Relaxed surfaces of Bi2GeMoO8 (P21/m)

Miller indices refer to the conventional cell with roughly a = 10.6 Å, b = 7.3 Å, c = 4.9 Å, beta = 98.0°. A slab's termination, or an adsorbate's site, needn't be the most stable one. Unless it was free, the lattice is the bulk crystal's, which may come from another functional.

A (100) slab (4 Bi, 2 Ge, 2 Mo and 16 O atoms), relaxed in r2SCAN:
24
Lattice="4.8094 0 0 0 7.4034 0 0 0 23.295" pbc="T T F"
Bi 1.904 1.851 7.341
O 1.97 4.118 7.475
O 1.97 6.987 7.475
O 4.683 1.851 7.915
Mo 2.442 5.553 8.395
O 4.16 5.553 8.595
O 2.422 1.851 9.374
Ge 4.172 1.851 9.603
O 1.855 5.553 10.095
O 4.744 0.546 10.626
O 4.744 3.156 10.626
Bi 0.021 5.553 11.253
Bi 1.137 1.851 12.042
O 1.223 4.248 12.669
O 1.223 6.858 12.669
O 4.113 1.851 13.2
Ge 1.796 5.553 13.692
O 3.545 5.553 13.921
O 1.807 1.851 14.7
Mo 3.525 1.851 14.9
O 1.284 5.553 15.38
O 3.997 0.416 15.82
O 3.997 3.285 15.82
Bi 4.064 5.553 15.954

A (011) slab (12 Bi, 6 Ge, 6 Mo and 48 O atoms), relaxed in r2SCAN:
72
Lattice="8.8284 0 0 0.6309 10.714 0 0 0 26.0583" pbc="T T F"
O 8.531 1.314 7.481
O 6.725 9 7.491
Bi 2.202 5.579 7.622
O 0.598 7.082 7.639
Bi 2.18 10.632 7.666
O 6.942 3.532 8.057
O 0.875 4.076 8.327
O 4.155 9.845 8.416
Mo 8.526 2.714 8.56
O 4.145 4.799 8.609
Mo 5.676 8.958 8.82
O 1.844 1.487 8.956
O 4.855 2.005 9.002
Ge 5.406 3.639 9.012
O 5.399 7.221 9.221
Ge 0.923 7.778 9.205
O 1.294 9.505 9.18
O 2.309 6.631 9.47
O 8.258 2.35 10.21
O 6.428 9.827 10.17
Bi 3.498 1.246 10.399
O 5.947 4.461 10.461
O 8.663 7.803 10.581
Bi 4.376 6.021 10.689
O 3.187 3.245 11.115
O 3.867 8.533 11.335
Bi 8.397 9.875 11.345
Bi 7.957 5.208 11.567
O 5.567 1.515 11.945
O 6.198 6.536 12.111
Ge 2.43 3.255 12.685
O 1.003 4.288 12.712
O 1.495 9.59 12.654
Mo 2.938 8.551 12.813
O 6.985 3.887 13.006
O 7.326 9.133 12.999
O 2.133 1.581 13.059
O 2.474 6.827 13.052
Mo 6.521 2.163 13.246
O 8.456 6.426 13.346
O 7.964 1.124 13.404
Ge 7.029 7.459 13.373
O 3.261 4.178 13.947
O 3.892 9.199 14.113
Bi 1.503 5.506 14.491
Bi 1.062 0.839 14.714
O 5.592 2.181 14.724
O 6.273 7.469 14.943
Bi 5.083 4.693 15.37
O 0.796 2.911 15.477
O 3.512 6.253 15.597
Bi 5.962 9.468 15.659
O 1.202 8.364 15.848
O 3.031 0.887 15.889
O 7.151 4.083 16.588
O 4.06 3.493 16.838
O 8.165 1.209 16.878
Ge 8.537 2.936 16.854
Ge 4.054 7.075 17.047
O 4.604 8.709 17.057
O 7.615 9.227 17.102
Mo 3.783 1.756 17.239
O 5.315 5.915 17.449
Mo 0.933 8 17.498
O 5.305 0.869 17.642
O 8.585 6.638 17.731
O 2.517 7.182 18.001
Bi 7.279 0.082 18.393
O 8.861 3.632 18.419
Bi 7.258 5.135 18.437
O 2.734 1.714 18.567
O 0.928 9.4 18.577

A (20-1) slab (12 Bi, 6 Ge, 6 Mo and 48 O atoms), relaxed in r2SCAN with the first 26 atoms held:
72
Lattice="7.4034 0 0 0 13.6173 0 0 0 25.7962" pbc="T T F"
O 1.851 13.152 10.969
O 5.553 9.43 11.058
O 5.553 2.571 11.176
O 1.851 9.139 11.935
O 1.851 2.356 11.957
Ge 5.553 1.569 12.621
Mo 5.553 8.443 12.55
Bi 5.553 12.195 12.64
O 4.153 7.368 12.717
O 6.952 7.368 12.717
O 4.247 0.395 12.778
O 6.858 0.395 12.778
Bi 1.851 7.159 12.817
Bi 5.553 4.793 12.979
O 0.545 11.558 13.018
O 3.157 11.558 13.018
O 0.451 4.585 13.079
O 3.25 4.585 13.079
Mo 1.851 3.509 13.246
Ge 1.851 10.383 13.176
Bi 1.851 13.375 13.156
O 5.553 9.597 13.839
O 5.553 2.814 13.861
O 1.851 9.382 14.62
O 1.851 2.523 14.738
O 5.553 12.418 14.827
O 5.553 6.489 7.528
O 5.553 13.428 7.71
O 1.851 6.092 8.146
O 1.851 12.598 8.294
Bi 5.553 9.153 8.914
Ge 5.553 12.2 8.909
Mo 5.553 5.542 8.954
O 4.251 10.968 8.983
O 6.854 10.968 8.983
O 0.457 1.408 9.149
O 3.245 1.408 9.149
Bi 5.553 1.568 9.107
O 4.083 4.493 9.061
O 7.022 4.493 9.061
Ge 1.851 7.45 9.231
O 0.568 8.639 9.19
O 3.134 8.639 9.19
Mo 1.851 0.352 9.378
Bi 1.851 4.46 9.461
Bi 1.851 10.458 9.629
O 5.553 6.715 10.265
O 5.553 13.297 10.317
O 1.851 6.39 10.731
O 5.553 5.563 15.065
O 1.851 5.238 15.531
O 1.851 12.273 15.479
Bi 5.553 1.495 16.168
Bi 5.553 7.493 16.335
Mo 5.553 11.601 16.418
O 4.269 3.314 16.606
O 6.836 3.314 16.606
Ge 5.553 4.503 16.565
O 4.159 10.545 16.647
O 6.947 10.545 16.647
O 0.381 7.46 16.736
O 3.321 7.46 16.736
Bi 1.851 10.385 16.69
O 0.549 0.984 16.813
O 3.152 0.984 16.813
Mo 1.851 6.411 16.842
Bi 1.851 2.799 16.882
Ge 1.851 13.37 16.887
O 5.553 12.972 17.502
O 5.553 5.86 17.65
O 1.851 12.142 18.086
O 1.851 5.464 18.268
